Relaxed structures from a DFT study of Ta(NMe2)5 adsorbed on bare rutile TiO2(110)

They can include metastable forms and reference structures, such as a clean host or a free molecule. Learned potentials proposed many of the starting structures, and made any amorphous part.

A slab (C10H42N5O78TaTi36), relaxed in r2SCAN+rVV10 with the first 54 atoms held:
172
Lattice="10.9719 0 0 3.3121 10.4601 0 0 0 34" pbc="T T F"
H 0.693 0.504 5
H 3.074 2.247 5
H 5.455 3.991 5
H 7.835 5.734 5
H 10.216 7.477 5
H 12.597 9.221 5
H 6.201 1.511 5.433
O 2.484 1.582 5.391
O 4.865 3.325 5.391
H 8.581 3.255 5.433
H 10.962 4.998 5.433
O 7.245 5.068 5.391
H 2.371 6.741 5.433
O 9.626 6.812 5.391
H 4.751 8.485 5.433
O 12.007 8.555 5.391
H 7.132 10.228 5.433
O 3.415 10.299 5.391
O 6.676 0.872 6.001
O 9.057 2.615 6.001
O 11.438 4.358 6.001
O 2.846 6.102 6.001
O 5.227 7.845 6.001
O 7.608 9.588 6.001
Ti 0 0 7.27
Ti 5.486 0 7.27
O 9.032 0.152 7.27
O 4.321 1.591 7.27
Ti 2.381 1.743 7.27
Ti 7.867 1.743 7.27
O 11.413 1.895 7.27
O 6.701 3.335 7.27
Ti 4.761 3.487 7.27
Ti 10.247 3.487 7.27
O 2.821 3.639 7.27
O 9.082 5.078 7.27
Ti 1.656 5.23 7.27
Ti 7.142 5.23 7.27
O 5.202 5.382 7.27
O 11.463 6.821 7.27
Ti 4.037 6.973 7.27
Ti 9.523 6.973 7.27
O 7.583 7.125 7.27
O 2.871 8.565 7.27
Ti 6.417 8.717 7.27
Ti 11.903 8.717 7.27
O 9.963 8.869 7.27
O 5.252 10.308 7.27
O 6.676 0.872 8.538
O 9.057 2.615 8.538
O 11.438 4.358 8.538
O 2.846 6.102 8.538
O 5.227 7.845 8.538
O 7.608 9.588 8.538
O 2.405 1.735 9.31
O 4.777 3.472 9.311
O 7.159 5.216 9.306
O 9.544 6.961 9.306
O 11.923 8.703 9.305
O 3.338 10.45 9.304
O 8.644 0.694 10.544
Ti 1.239 0.848 10.472
Ti 3.612 2.577 10.498
Ti 5.976 4.318 10.472
Ti 8.367 6.059 10.461
O 7.194 7.667 10.549
Ti 10.749 7.812 10.467
O 9.576 9.408 10.546
Ti 13.14 9.554 10.457
O 4.74 1.028 10.565
O 11.025 2.437 10.552
O 7.122 2.772 10.56
O 2.432 4.183 10.561
O 9.501 4.516 10.558
O 4.812 5.923 10.554
O 11.882 6.26 10.562
O 3.291 8.003 10.561
O 5.673 9.745 10.566
Ti 6.708 0.841 10.674
Ti 9.087 2.583 10.674
Ti 11.469 4.33 10.685
Ti 2.875 6.071 10.688
Ti 5.259 7.814 10.685
Ti 7.638 9.555 10.679
O 7.16 5.228 11.84
O 9.537 6.967 11.845
O 11.918 8.71 11.843
O 3.32 10.449 11.834
O 2.394 1.732 11.854
O 4.782 3.481 11.855
O 6.699 0.849 12.519
O 9.077 2.599 12.523
O 11.45 4.349 12.53
O 2.863 6.095 12.534
O 5.25 7.823 12.531
O 7.637 9.564 12.527
Ti 7.158 5.221 13.633
Ti 9.54 6.962 13.638
Ti 11.923 8.705 13.636
Ti 3.332 10.445 13.625
Ti 2.392 1.739 13.674
Ti 4.785 3.469 13.673
O 4.311 1.617 13.947
O 11.441 1.837 13.937
O 6.706 3.367 13.936
O 2.863 3.592 13.938
O 5.23 10.316 13.922
O 9.076 0.094 13.965
Ti 7.896 1.73 13.985
Ti 10.262 3.479 14.007
O 9.074 5.109 13.964
Ti 1.672 5.224 14.01
O 5.26 5.342 13.954
O 11.452 6.849 13.968
Ti 4.057 6.96 14.018
O 7.636 7.078 13.975
O 2.857 8.587 13.965
Ti 6.436 8.703 14.005
O 10.011 8.815 13.976
Ti 8.817 10.444 13.997
O 6.696 0.868 15.056
O 9.071 2.601 15.073
O 11.459 4.34 15.077
O 2.873 6.077 15.085
O 5.247 7.842 15.084
O 7.614 9.598 15.075
H 2.109 1.302 15.854
H 4.679 3.734 15.979
H 5.939 2.504 16.365
H 2.927 2.763 16.493
C 2.181 2.01 16.718
H 1.198 2.495 16.779
C 5.403 3.365 16.757
H 6.103 4.209 16.879
H 10.65 10.007 16.96
H 6.336 9.181 17.238
H 7.886 1.763 17.42
H 4.342 10.249 17.453
H 3.226 4.554 17.719
H 9.299 9.186 17.75
H 7.486 7.968 17.795
N 2.502 1.263 17.901
C 10.105 9.898 17.906
N 4.707 3.046 17.963
C 6.727 8.693 18.127
C 1.344 0.459 18.269
N 6.28 0.727 18.348
C 7.393 1.666 18.397
C 3.976 4.208 18.446
H 0.491 1.113 18.495
H 4.661 5.05 18.618
H 5.919 8.11 18.596
H 10.807 9.486 18.646
H 7.065 2.654 18.715
Ta 4.357 1.178 18.789
N 7.289 9.656 19.049
H 8.152 1.306 19.107
H 4.87 10.302 19.139
H 3.462 3.98 19.38
H 8.663 8.271 19.88
C 7.869 8.966 20.189
N 4.236 1.759 20.664
H 7.105 8.371 20.71
H 6.22 2.432 20.792
H 2.229 1.176 20.868
H 8.299 9.673 20.9
C 5.32 2.37 21.404
C 3.028 1.631 21.453
H 5.054 3.387 21.724
H 2.678 2.614 21.799
H 3.201 1.007 22.341
H 5.559 1.789 22.305

A slab (C10H42N5O78TaTi36), relaxed in r2SCAN+rVV10 with the first 54 atoms held:
172
Lattice="10.9719 0 0 3.3121 10.4601 0 0 0 34" pbc="T T F"
H 0.693 0.504 5
H 3.074 2.247 5
H 5.455 3.991 5
H 7.835 5.734 5
H 10.216 7.477 5
H 12.597 9.221 5
H 6.201 1.511 5.433
O 2.484 1.582 5.391
O 4.865 3.325 5.391
H 8.581 3.255 5.433
H 10.962 4.998 5.433
O 7.245 5.068 5.391
H 2.371 6.741 5.433
O 9.626 6.812 5.391
H 4.751 8.485 5.433
O 12.007 8.555 5.391
H 7.132 10.228 5.433
O 3.415 10.299 5.391
O 6.676 0.872 6.001
O 9.057 2.615 6.001
O 11.438 4.358 6.001
O 2.846 6.102 6.001
O 5.227 7.845 6.001
O 7.608 9.588 6.001
Ti 0 0 7.27
Ti 5.486 0 7.27
O 9.032 0.152 7.27
O 4.321 1.591 7.27
Ti 2.381 1.743 7.27
Ti 7.867 1.743 7.27
O 11.413 1.895 7.27
O 6.701 3.335 7.27
Ti 4.761 3.487 7.27
Ti 10.247 3.487 7.27
O 2.821 3.639 7.27
O 9.082 5.078 7.27
Ti 1.656 5.23 7.27
Ti 7.142 5.23 7.27
O 5.202 5.382 7.27
O 11.463 6.821 7.27
Ti 4.037 6.973 7.27
Ti 9.523 6.973 7.27
O 7.583 7.125 7.27
O 2.871 8.565 7.27
Ti 6.417 8.717 7.27
Ti 11.903 8.717 7.27
O 9.963 8.869 7.27
O 5.252 10.308 7.27
O 6.676 0.872 8.538
O 9.057 2.615 8.538
O 11.438 4.358 8.538
O 2.846 6.102 8.538
O 5.227 7.845 8.538
O 7.608 9.588 8.538
O 2.404 1.734 9.306
O 4.785 3.477 9.308
O 7.158 5.216 9.308
O 9.54 6.959 9.306
O 11.924 8.705 9.306
O 3.332 10.448 9.306
O 8.644 0.692 10.548
Ti 1.229 0.85 10.46
O 11.025 2.437 10.549
Ti 3.615 2.598 10.472
Ti 5.984 4.332 10.493
Ti 8.351 6.067 10.473
Ti 10.738 7.814 10.459
O 9.574 9.409 10.549
Ti 13.126 9.562 10.466
O 4.74 1.028 10.564
O 7.122 2.771 10.568
O 2.432 4.181 10.553
O 9.501 4.515 10.564
O 4.812 5.926 10.558
O 11.88 6.26 10.561
O 7.193 7.668 10.553
O 3.29 8.005 10.562
O 5.672 9.747 10.56
Ti 6.702 0.847 10.68
Ti 9.084 2.59 10.68
Ti 11.463 4.335 10.683
Ti 2.871 6.079 10.683
Ti 5.252 7.822 10.683
Ti 7.633 9.565 10.683
O 2.392 1.732 11.841
O 4.771 3.477 11.847
O 7.161 5.225 11.847
O 9.541 6.97 11.841
O 11.917 8.711 11.844
O 3.327 10.454 11.845
O 6.699 0.846 12.526
O 9.084 2.59 12.528
O 11.455 4.341 12.531
O 2.856 6.093 12.529
O 5.243 7.84 12.53
O 7.627 9.572 12.532
Ti 2.398 1.734 13.633
Ti 9.544 6.957 13.633
Ti 11.919 8.707 13.636
Ti 3.33 10.45 13.637
Ti 4.783 3.471 13.667
Ti 7.154 5.23 13.668
O 4.303 1.61 13.95
O 6.691 3.355 13.926
O 2.852 3.581 13.945
O 9.086 5.11 13.938
O 5.244 5.338 13.928
O 9.08 0.1 13.975
Ti 7.886 1.732 13.997
O 11.456 1.841 13.973
Ti 10.268 3.475 14.007
Ti 1.675 5.215 14.011
O 11.456 6.852 13.965
Ti 4.052 6.968 14.002
O 7.639 7.083 13.958
O 2.859 8.593 13.966
Ti 6.434 8.709 14.015
O 10.015 8.818 13.973
O 5.236 10.333 13.968
Ti 8.816 10.442 14.006
O 6.691 0.867 15.072
O 9.061 2.615 15.077
O 11.451 4.347 15.082
O 2.873 6.082 15.076
O 5.249 7.822 15.079
O 7.626 9.579 15.083
H 7.289 4.976 15.838
H 4.677 3.738 15.903
H 3.762 2.41 16.635
H 5.542 2.368 16.66
H 5.82 5.497 16.719
C 4.671 3.017 16.766
C 6.901 5.412 16.797
H 7.332 6.423 16.852
H 9.235 4.211 17.087
H 7.902 2.024 17.387
H 3.483 5.385 17.399
H 7.269 0.404 17.699
N 7.312 4.569 17.872
N 4.655 3.726 18.004
H 2.561 3.99 17.956
C 8.764 4.6 17.998
C 3.482 4.567 18.132
C 7.759 1.27 18.16
H 9.134 5.624 18.156
H 8.748 0.952 18.517
H 9.093 3.987 18.838
H 3.434 4.999 19.134
N 6.96 1.786 19.266
Ta 6.208 3.607 19.319
H 7.204 6.538 19.628
H 3.967 1.753 19.741
H 9.645 10.334 19.895
C 6.802 0.78 20.303
H 2.771 2.879 20.404
C 3.747 2.406 20.586
C 7.508 6.13 20.593
H 7.779 0.488 20.712
N 7.238 4.713 20.655
H 8.579 6.337 20.732
N 4.798 3.395 20.774
H 6.183 1.154 21.116
H 6.971 6.683 21.38
H 3.642 1.781 21.484
H 3.481 4.691 21.795
H 7.478 3.073 21.948
C 7.722 4.135 21.891
C 4.476 4.233 21.908
H 8.815 4.237 21.965
H 5.206 5.032 22.016
H 4.449 3.653 22.843
H 7.29 4.624 22.778

A slab (C10H42N5O78TaTi36), relaxed in r2SCAN+rVV10 with the first 54 atoms held:
172
Lattice="10.9719 0 0 3.3121 10.4601 0 0 0 34" pbc="T T F"
H 0.693 0.504 5
H 3.074 2.247 5
H 5.455 3.991 5
H 7.835 5.734 5
H 10.216 7.477 5
H 12.597 9.221 5
H 6.201 1.511 5.433
O 2.484 1.582 5.391
O 4.865 3.325 5.391
H 8.581 3.255 5.433
H 10.962 4.998 5.433
O 7.245 5.068 5.391
H 2.371 6.741 5.433
O 9.626 6.812 5.391
H 4.751 8.485 5.433
O 12.007 8.555 5.391
H 7.132 10.228 5.433
O 3.415 10.299 5.391
O 6.676 0.872 6.001
O 9.057 2.615 6.001
O 11.438 4.358 6.001
O 2.846 6.102 6.001
O 5.227 7.845 6.001
O 7.608 9.588 6.001
Ti 0 0 7.27
Ti 5.486 0 7.27
O 9.032 0.152 7.27
O 4.321 1.591 7.27
Ti 2.381 1.743 7.27
Ti 7.867 1.743 7.27
O 11.413 1.895 7.27
O 6.701 3.335 7.27
Ti 4.761 3.487 7.27
Ti 10.247 3.487 7.27
O 2.821 3.639 7.27
O 9.082 5.078 7.27
Ti 1.656 5.23 7.27
Ti 7.142 5.23 7.27
O 5.202 5.382 7.27
O 11.463 6.821 7.27
Ti 4.037 6.973 7.27
Ti 9.523 6.973 7.27
O 7.583 7.125 7.27
O 2.871 8.565 7.27
Ti 6.417 8.717 7.27
Ti 11.903 8.717 7.27
O 9.963 8.869 7.27
O 5.252 10.308 7.27
O 6.676 0.872 8.538
O 9.057 2.615 8.538
O 11.438 4.358 8.538
O 2.846 6.102 8.538
O 5.227 7.845 8.538
O 7.608 9.588 8.538
O 2.395 1.735 9.3
O 4.786 3.486 9.293
O 7.179 5.24 9.31
O 9.539 6.965 9.33
O 11.898 8.695 9.306
O 3.327 10.45 9.294
Ti 3.592 2.63 10.448
Ti 6.01 4.391 10.418
Ti 13.067 9.559 10.409
O 8.638 0.695 10.545
Ti 1.189 0.871 10.457
O 4.734 1.037 10.541
O 11.022 2.436 10.545
O 7.125 2.779 10.549
O 2.432 4.181 10.543
O 3.289 8 10.548
O 5.663 9.751 10.543
O 9.503 4.506 10.563
O 4.814 5.931 10.552
Ti 8.402 6.151 10.597
O 11.889 6.255 10.562
O 7.181 7.68 10.562
Ti 10.657 7.804 10.576
O 9.565 9.424 10.562
Ti 6.687 0.867 10.651
Ti 9.062 2.616 10.66
Ti 11.442 4.362 10.662
Ti 2.853 6.104 10.657
Ti 5.238 7.84 10.665
Ti 7.606 9.596 10.652
O 2.392 1.737 11.836
O 4.773 3.479 11.82
O 11.944 8.704 11.839
O 3.327 10.447 11.834
O 7.162 5.216 11.86
O 9.534 6.971 11.885
O 6.68 0.877 12.508
O 9.073 2.608 12.526
O 11.446 4.349 12.519
O 2.857 6.094 12.524
O 5.236 7.851 12.527
O 7.583 9.608 12.514
Ti 2.375 1.755 13.619
Ti 4.784 3.487 13.595
Ti 11.928 8.689 13.619
Ti 3.319 10.448 13.611
Ti 7.183 5.215 13.654
Ti 5.465 0.033 13.928
O 11.442 1.84 13.947
O 6.68 3.347 13.909
O 2.867 3.593 13.942
O 5.24 5.329 13.932
O 10.004 8.859 13.866
O 9.07 0.097 13.958
O 4.289 1.626 13.963
Ti 7.885 1.725 13.98
Ti 10.253 3.478 13.973
O 9.077 5.131 14.042
Ti 1.673 5.21 13.967
O 11.441 6.852 13.99
Ti 4.044 6.95 13.983
O 7.599 7.081 13.987
O 2.857 8.593 13.963
Ti 6.404 8.729 13.975
O 5.233 10.349 13.988
Ti 9.511 7.056 14.124
O 6.671 0.861 15.04
O 11.492 4.289 15.04
O 7.657 9.549 15.049
O 9.055 2.616 15.068
O 2.853 6.09 15.069
O 5.234 7.832 15.062
H 7.3 4.541 15.808
H 11.771 8.161 16.043
H 6.378 6.099 16.054
H 10.494 9.417 16.145
N 9.814 7.391 16.349
C 6.782 5.203 16.526
C 10.828 8.462 16.53
H 9.989 5.268 16.565
H 11.525 6.146 16.597
H 8.852 10.313 16.808
H 5.928 4.597 16.874
C 10.476 6.175 16.897
H 5.02 9.308 17.079
H 6.644 9.939 17.298
H 8.639 3.644 17.388
H 4.532 7.047 17.382
N 7.706 5.53 17.582
H 11.077 8.586 17.589
C 5.88 9.321 17.757
C 5.694 0.058 17.86
H 6.706 0.468 17.988
H 10.479 6.178 18.001
Ta 8.252 7.457 18.034
N 6.345 7.953 17.972
H 4.988 0.855 18.139
C 8.204 4.293 18.16
C 5.192 7.106 18.254
H 5.496 6.102 18.536
H 7.386 3.723 18.626
N 8.785 9.339 18.682
H 5.569 9.773 18.708
H 8.964 4.489 18.914
H 4.618 7.541 19.083
N 8.703 6.79 19.833
H 10.661 7.564 19.817
C 8.729 9.779 20.066
H 4.637 0.083 20.196
H 6.819 5.97 20.25
C 10.028 6.905 20.412
H 9.678 10.246 20.373
H 10.515 5.922 20.481
C 7.779 6.135 20.735
H 8.506 8.958 20.741
H 8.17 5.164 21.067
H 9.977 7.321 21.426
H 7.613 6.748 21.631

A slab (C10H42N5O78TaTi36), relaxed in r2SCAN+rVV10 with the first 54 atoms held:
172
Lattice="10.9719 0 0 3.3121 10.4601 0 0 0 34" pbc="T T F"
H 0.693 0.504 5
H 3.074 2.247 5
H 5.455 3.991 5
H 7.835 5.734 5
H 10.216 7.477 5
H 12.597 9.221 5
H 6.201 1.511 5.433
O 2.484 1.582 5.391
O 4.865 3.325 5.391
H 8.581 3.255 5.433
H 10.962 4.998 5.433
O 7.245 5.068 5.391
H 2.371 6.741 5.433
O 9.626 6.812 5.391
H 4.751 8.485 5.433
O 12.007 8.555 5.391
H 7.132 10.228 5.433
O 3.415 10.299 5.391
O 6.676 0.872 6.001
O 9.057 2.615 6.001
O 11.438 4.358 6.001
O 2.846 6.102 6.001
O 5.227 7.845 6.001
O 7.608 9.588 6.001
Ti 0 0 7.27
Ti 5.486 0 7.27
O 9.032 0.152 7.27
O 4.321 1.591 7.27
Ti 2.381 1.743 7.27
Ti 7.867 1.743 7.27
O 11.413 1.895 7.27
O 6.701 3.335 7.27
Ti 4.761 3.487 7.27
Ti 10.247 3.487 7.27
O 2.821 3.639 7.27
O 9.082 5.078 7.27
Ti 1.656 5.23 7.27
Ti 7.142 5.23 7.27
O 5.202 5.382 7.27
O 11.463 6.821 7.27
Ti 4.037 6.973 7.27
Ti 9.523 6.973 7.27
O 7.583 7.125 7.27
O 2.871 8.565 7.27
Ti 6.417 8.717 7.27
Ti 11.903 8.717 7.27
O 9.963 8.869 7.27
O 5.252 10.308 7.27
O 6.676 0.872 8.538
O 9.057 2.615 8.538
O 11.438 4.358 8.538
O 2.846 6.102 8.538
O 5.227 7.845 8.538
O 7.608 9.588 8.538
O 2.404 1.736 9.309
O 4.777 3.475 9.309
O 7.157 5.217 9.307
O 9.542 6.963 9.306
O 11.921 8.706 9.306
O 3.334 10.452 9.305
Ti 1.23 0.86 10.471
Ti 3.602 2.594 10.493
Ti 5.967 4.328 10.476
Ti 8.354 6.075 10.46
Ti 10.741 7.823 10.467
O 9.575 9.41 10.55
Ti 13.128 9.57 10.46
O 8.643 0.694 10.551
O 4.74 1.029 10.565
O 11.022 2.438 10.556
O 7.119 2.772 10.562
O 2.43 4.184 10.56
O 9.498 4.517 10.559
O 4.812 5.926 10.556
O 11.88 6.263 10.561
O 7.192 7.667 10.551
O 3.29 8.005 10.559
O 5.671 9.746 10.562
Ti 6.699 0.851 10.68
Ti 9.078 2.596 10.682
Ti 11.459 4.34 10.684
Ti 2.868 6.083 10.684
Ti 5.249 7.826 10.683
Ti 7.629 9.567 10.681
O 2.394 1.732 11.847
O 4.78 3.482 11.849
O 7.162 5.225 11.842
O 9.536 6.968 11.845
O 11.917 8.711 11.845
O 3.324 10.447 11.838
O 6.697 0.851 12.528
O 9.069 2.603 12.529
O 11.443 4.356 12.529
O 2.86 6.102 12.531
O 5.244 7.833 12.532
O 7.629 9.569 12.528
Ti 7.164 5.214 13.636
Ti 9.537 6.966 13.637
Ti 11.918 8.709 13.637
Ti 3.331 10.451 13.63
Ti 2.4 1.733 13.665
Ti 4.774 3.492 13.674
O 4.309 1.62 13.944
O 11.44 1.841 13.93
O 6.7 3.369 13.949
O 2.858 3.599 13.916
O 5.232 10.329 13.945
O 9.075 0.1 13.968
Ti 7.888 1.731 14.004
Ti 10.264 3.475 14.01
O 9.074 5.111 13.969
Ti 1.669 5.226 14.003
O 5.258 5.347 13.952
O 11.449 6.852 13.969
Ti 4.05 6.969 14.015
O 7.632 7.077 13.973
O 2.853 8.592 13.97
Ti 6.433 8.7 14.004
O 10.009 8.818 13.976
Ti 8.812 10.457 14.002
O 6.687 0.865 15.075
O 9.072 2.602 15.08
O 11.465 4.336 15.078
O 2.869 6.078 15.08
O 5.244 7.84 15.085
O 7.618 9.583 15.075
H 2.249 2.071 15.87
H 4.725 3.415 15.869
H 2.989 0.547 16.478
H 1.222 0.814 16.564
C 2.212 1.286 16.672
H 6.82 2.705 16.772
C 4.468 3.792 16.897
H 3.385 3.854 16.947
H 4.888 4.806 16.94
H 8.976 9.315 17.108
H 1.289 3.655 17.413
H 6.699 8.648 17.68
C 6.488 3 17.774
H 6.398 0.249 17.9
N 5.035 2.907 17.866
H 6.838 4.029 17.947
N 2.357 1.907 17.953
H 11.278 2.384 18.124
C 9.081 9.835 18.067
C 1.292 2.867 18.178
H 6.971 2.349 18.498
N 7.774 10.22 18.575
C 6.869 9.089 18.671
H 9.589 9.166 18.775
Ta 4.029 1.597 19.103
H 5.906 9.394 19.08
H 1.4 3.331 19.159
H 7.286 8.31 19.324
H 1.19 0.544 19.648
H 5.762 4.054 20.147
N 5.513 1.994 20.433
C 1.392 0.991 20.619
N 2.722 1.579 20.667
H 0.608 1.736 20.818
H 7.201 3.22 20.767
C 6.102 3.259 20.809
H 8.801 10.449 21.077
H 1.295 0.212 21.388
H 7.016 0.847 21.366
C 5.921 0.95 21.357
H 5.84 3.536 21.841
C 2.883 2.221 21.959
H 3.863 2.68 22.052
H 2.123 3.003 22.109
H 5.609 1.172 22.389
H 2.757 1.498 22.778

The free adsorbate (C10H30N5Ta), relaxed in r2SCAN+rVV10:
46
C10H30N5Ta
Ta -0.004 0.016 0.051
C 1.088 1.776 -2.29
N 0.303 1.667 -1.084
C -0.41 2.898 -0.814
H 1.786 2.625 -2.238
H 1.667 0.866 -2.455
H 0.456 1.94 -3.177
H -1.04 2.799 0.072
H -1.059 3.201 -1.65
H 0.296 3.723 -0.638
C -2.952 -0.664 0.099
N -1.94 0.117 -0.592
C -2.504 0.672 -1.803
H -3.802 -0.028 0.383
H -2.547 -1.115 1.006
H -3.35 -1.471 -0.532
H -1.743 1.195 -2.378
H -3.321 1.374 -1.583
H -2.932 -0.118 -2.44
C 2.71 -1.444 -0.736
N 1.999 -0.338 -0.134
C 2.931 0.74 0.151
H 2.02 -2.231 -1.031
H 3.453 -1.87 -0.046
H 3.263 -1.12 -1.632
H 3.701 0.406 0.861
H 2.418 1.599 0.585
H 3.455 1.08 -0.754
C -1.315 1.261 2.51
N -0.158 0.59 1.943
C 0.872 0.398 2.95
H -2.092 1.394 1.758
H -1.041 2.25 2.904
H -1.736 0.681 3.343
H 0.499 -0.219 3.779
H 1.744 -0.093 2.522
H 1.19 1.36 3.374
C 0.395 -2.842 0.995
N -0.214 -2 -0.012
C -0.816 -2.792 -1.057
H 0.891 -2.243 1.76
H -0.366 -3.464 1.491
H 1.146 -3.528 0.573
H -0.068 -3.392 -1.6
H -1.552 -3.502 -0.648
H -1.323 -2.153 -1.78
